Relaxed crystal structures

BeWO4 (P3121), relaxed in r2SCAN:
{"group": "P3_121", "cell": {"a": 5.169, "c": 11.358}, "sites": [["W", "3a", 0.4627, 0, "1/3"], ["Be", "3b", 0.4648, 0, "5/6"], ["O", "6c", 0.4115, 0.2851, 0.396], ["O", "6c", 0.4163, 0.2625, 0.8873]]}
